Relaxed structures from a DFT study of C2H2 adsorbed on Rh(111)

They can include metastable forms and reference structures, such as a clean host or a free molecule. Learned potentials proposed many of the starting structures, and made any amorphous part.

A slab (C2H2Rh64), relaxed in rev-vdW-DF2 with the first 32 atoms held:
68
Lattice="10.7803 0 0 -5.3901 9.336 0 0 0 22.5" pbc="T T F"
Rh 0 1.556 6
Rh 2.695 1.556 6
Rh 5.39 1.556 6
Rh 8.085 1.556 6
Rh -1.347 3.89 6
Rh 1.347 3.89 6
Rh 4.043 3.89 6
Rh 6.738 3.89 6
Rh -2.695 6.224 6
Rh 0 6.224 6
Rh 2.695 6.224 6
Rh 5.39 6.224 6
Rh -4.043 8.558 6
Rh -1.348 8.558 6
Rh 1.348 8.558 6
Rh 4.043 8.558 6
Rh 1.347 0.778 8.2
Rh 4.043 0.778 8.2
Rh 6.738 0.778 8.2
Rh 9.433 0.778 8.2
Rh 0 3.112 8.2
Rh 2.695 3.112 8.2
Rh 5.39 3.112 8.2
Rh 8.085 3.112 8.2
Rh -1.347 5.446 8.2
Rh 1.347 5.446 8.2
Rh 4.043 5.446 8.2
Rh 6.738 5.446 8.2
Rh -2.695 7.78 8.2
Rh 0 7.78 8.2
Rh 2.695 7.78 8.2
Rh 5.39 7.78 8.2
Rh -0.004 0.011 10.367
Rh 2.691 0.005 10.369
Rh 5.386 0 10.363
Rh 8.077 0.007 10.366
Rh -1.347 2.338 10.371
Rh 1.339 2.336 10.366
Rh 4.037 2.338 10.361
Rh 6.734 2.337 10.361
Rh -2.694 4.665 10.376
Rh -0.005 4.668 10.35
Rh 2.686 4.665 10.379
Rh 5.385 4.677 10.366
Rh -4.043 7.007 10.361
Rh -1.344 6.996 10.369
Rh 1.337 6.995 10.376
Rh 4.034 7.009 10.361
Rh 2.729 1.539 12.534
Rh 8.041 1.545 12.534
Rh 5.385 1.551 12.526
Rh 4.059 3.895 12.536
Rh 6.707 3.898 12.535
Rh -2.738 6.249 12.525
Rh 2.718 6.245 12.524
Rh 5.381 6.246 12.527
Rh -1.347 8.547 12.53
Rh 1.336 8.55 12.53
Rh -4.056 8.585 12.53
Rh 4.042 8.584 12.526
Rh -0.003 1.578 12.594
Rh -1.45 3.905 12.614
Rh 1.436 3.889 12.612
Rh -0.01 6.221 12.601
C -0.017 3.154 14.017
C 0.001 4.58 13.997
H 0.009 5.157 14.935
H -0.023 2.608 14.972

A slab (C2H2Rh64), relaxed in rev-vdW-DF2 with the first 32 atoms held:
68
Lattice="10.7803 0 0 -5.3901 9.336 0 0 0 22.5" pbc="T T F"
Rh 0 1.556 6
Rh 2.695 1.556 6
Rh 5.39 1.556 6
Rh 8.085 1.556 6
Rh -1.347 3.89 6
Rh 1.347 3.89 6
Rh 4.043 3.89 6
Rh 6.738 3.89 6
Rh -2.695 6.224 6
Rh 0 6.224 6
Rh 2.695 6.224 6
Rh 5.39 6.224 6
Rh -4.043 8.558 6
Rh -1.348 8.558 6
Rh 1.348 8.558 6
Rh 4.043 8.558 6
Rh 1.347 0.778 8.2
Rh 4.043 0.778 8.2
Rh 6.738 0.778 8.2
Rh 9.433 0.778 8.2
Rh 0 3.112 8.2
Rh 2.695 3.112 8.2
Rh 5.39 3.112 8.2
Rh 8.085 3.112 8.2
Rh -1.347 5.446 8.2
Rh 1.347 5.446 8.2
Rh 4.043 5.446 8.2
Rh 6.738 5.446 8.2
Rh -2.695 7.78 8.2
Rh 0 7.78 8.2
Rh 2.695 7.78 8.2
Rh 5.39 7.78 8.2
Rh 2.687 0.008 10.363
Rh 5.388 0.009 10.365
Rh 8.088 0.006 10.365
Rh 10.77 0.007 10.361
Rh 1.331 2.337 10.373
Rh 4.037 2.341 10.37
Rh 6.746 2.337 10.374
Rh 9.427 2.337 10.37
Rh -2.693 4.667 10.374
Rh -0.011 4.667 10.377
Rh 2.681 4.673 10.366
Rh 5.395 4.671 10.365
Rh -4.046 7.009 10.371
Rh -1.352 7.004 10.366
Rh 1.339 7.01 10.368
Rh 4.038 7.016 10.364
Rh 2.704 1.563 12.535
Rh 5.364 1.563 12.534
Rh 1.371 3.919 12.526
Rh 4.031 3.906 12.528
Rh 6.69 3.927 12.528
Rh -2.701 6.243 12.535
Rh -0.01 6.242 12.534
Rh 2.691 6.242 12.53
Rh 5.379 6.244 12.531
Rh -4.054 8.576 12.535
Rh -1.353 8.564 12.527
Rh 1.343 8.579 12.533
Rh 4.035 8.561 12.527
Rh 0.03 1.55 12.627
Rh 8.043 1.556 12.621
Rh -1.359 3.912 12.642
C -0.666 2.599 14.193
C 8.723 2.606 14.193
H -0.02 2.859 15.041
H 8.077 2.869 15.04
